Relaxed surfaces of Ca2GaAlO5 (Ima2)

Miller indices refer to the conventional cell with roughly a = 14.3 Å, b = 5.5 Å, c = 5.3 Å. A slab's termination, or an adsorbate's site, needn't be the most stable one. Unless it was free, the lattice is the bulk crystal's, which may come from another functional.

A (010) slab (8 Al, 16 Ca, 8 Ga and 40 O atoms), relaxed in r2SCAN:
72
Lattice="5.3204 0 0 0 14.3294 0 0 0 26.1014" pbc="T T F"
O 1.52 7.234 7.844
O 1.52 14.26 7.844
O 1.953 10.747 8.134
O 5.027 2.073 8.439
O 5.027 5.092 8.439
Ca 2.704 1.607 8.581
Ca 2.704 5.558 8.581
Al 0.334 10.747 8.596
Ca 2.693 8.832 8.924
Ca 2.693 12.662 8.924
Ga 0.122 0.225 8.954
Ga 0.122 6.939 8.954
O 4.998 9.259 9.123
O 4.998 12.235 9.123
Al 0.125 3.582 9.205
O 1.909 3.582 9.576
O 3.809 0.174 9.975
O 3.809 6.99 9.975
O 1.099 0.267 10.562
O 1.099 6.897 10.562
O 4.593 3.582 10.778
Al 2.832 3.582 11.136
O 2.41 9.239 11.257
O 2.41 12.255 11.257
Ca 5.267 8.745 11.411
Ca 5.267 12.749 11.411
Ga 2.591 7.195 11.637
Ga 2.591 14.299 11.637
Ca 5.224 1.634 11.899
Ca 5.224 5.531 11.899
O 2.556 2.093 11.986
O 2.556 5.072 11.986
Al 2.776 10.747 12.078
O 4.54 10.747 12.466
O 4.05 7.355 12.817
O 4.05 14.139 12.817
O 1.39 7.355 13.284
O 1.39 14.139 13.284
O 1.88 10.747 13.635
Al 0.116 10.747 14.024
O 5.216 2.093 14.115
O 5.216 5.072 14.115
Ca 2.564 1.634 14.202
Ca 2.564 5.531 14.202
Ga 5.251 7.195 14.464
Ga 5.251 14.299 14.464
Ca 2.607 8.745 14.69
Ca 2.607 12.749 14.69
O 5.071 9.239 14.845
O 5.071 12.255 14.845
Al 0.171 3.582 14.966
O 1.933 3.582 15.324
O 3.76 0.267 15.54
O 3.76 6.897 15.54
O 1.149 0.174 16.127
O 1.149 6.99 16.127
O 4.569 3.582 16.526
Al 2.785 3.582 16.896
O 2.337 9.259 16.978
O 2.337 12.235 16.978
Ga 2.782 0.225 17.147
Ga 2.782 6.939 17.147
Ca 0.033 8.832 17.177
Ca 0.033 12.662 17.177
Ca 0.044 1.607 17.521
Ca 0.044 5.558 17.521
Al 2.994 10.747 17.505
O 2.367 2.073 17.662
O 2.367 5.092 17.662
O 4.613 10.747 17.967
O 4.18 7.234 18.257
O 4.18 14.26 18.257

A (010) slab (8 Al, 16 Ca, 8 Ga and 40 O atoms), relaxed in r2SCAN with the first 31 atoms held:
72
Lattice="5.3204 0 0 0 14.3294 0 0 0 25.5774" pbc="T T F"
Al 2.834 3.582 10.677
O 2.48 9.239 10.721
O 2.48 12.255 10.721
Ca 5.301 8.724 10.937
Ca 5.301 12.771 10.937
Ga 2.593 0 11.099
Ga 2.593 7.165 11.099
Ca 5.301 1.559 11.262
Ca 5.301 5.606 11.262
O 2.48 2.074 11.477
O 2.48 5.09 11.477
Al 2.834 10.747 11.521
O 4.594 10.747 11.909
O 1.273 7.369 12.508
O 3.933 7.369 12.47
O 1.273 14.125 12.508
O 3.933 14.125 12.47
O 1.934 10.747 13.069
O 5.14 2.074 13.501
O 5.14 5.09 13.501
Al 0.174 10.747 13.457
Ca 2.641 1.559 13.716
Ca 2.641 5.606 13.716
Ga 5.253 0 13.879
Ga 5.253 7.165 13.879
Ca 2.641 8.724 14.042
Ca 2.641 12.771 14.042
Al 0.174 3.582 14.301
O 5.14 9.239 14.257
O 5.14 12.255 14.257
O 1.934 3.582 14.688
O 2.018 10.747 7.723
O 4.984 2.11 7.99
O 4.984 5.054 7.99
Ga 0.078 0.13 8.134
Ga 0.078 7.034 8.134
Al 0.406 10.747 8.224
Ca 2.786 1.591 8.356
Ca 2.786 5.574 8.356
Ca 2.824 8.849 8.541
Ca 2.824 12.645 8.541
Al 0.127 3.582 8.737
O 5.001 9.336 8.778
O 5.001 12.158 8.778
O 1.918 3.582 9.116
O 1.333 0.244 9.649
O 1.333 6.92 9.649
O 3.965 0.192 9.729
O 3.965 6.973 9.729
O 4.589 3.582 10.33
O 1.292 0.246 15.191
O 1.292 6.919 15.191
O 3.981 0.238 15.391
O 3.981 6.926 15.391
O 4.586 3.582 15.842
Al 2.836 3.582 16.249
O 2.523 9.269 16.216
O 2.523 12.225 16.216
Ga 2.562 0.156 16.591
Ga 2.562 7.008 16.591
Ca 0.203 8.836 16.622
Ca 0.203 12.658 16.622
Ca 0.074 1.632 16.746
Ca 0.074 5.532 16.746
Al 3.151 10.747 16.779
O 2.481 2.047 16.98
O 2.481 5.117 16.98
O 4.736 10.747 17.331
O 1.587 7.679 18.051
O 1.587 13.815 18.051
O 0.219 0.029 18.155
O 0.219 7.135 18.155
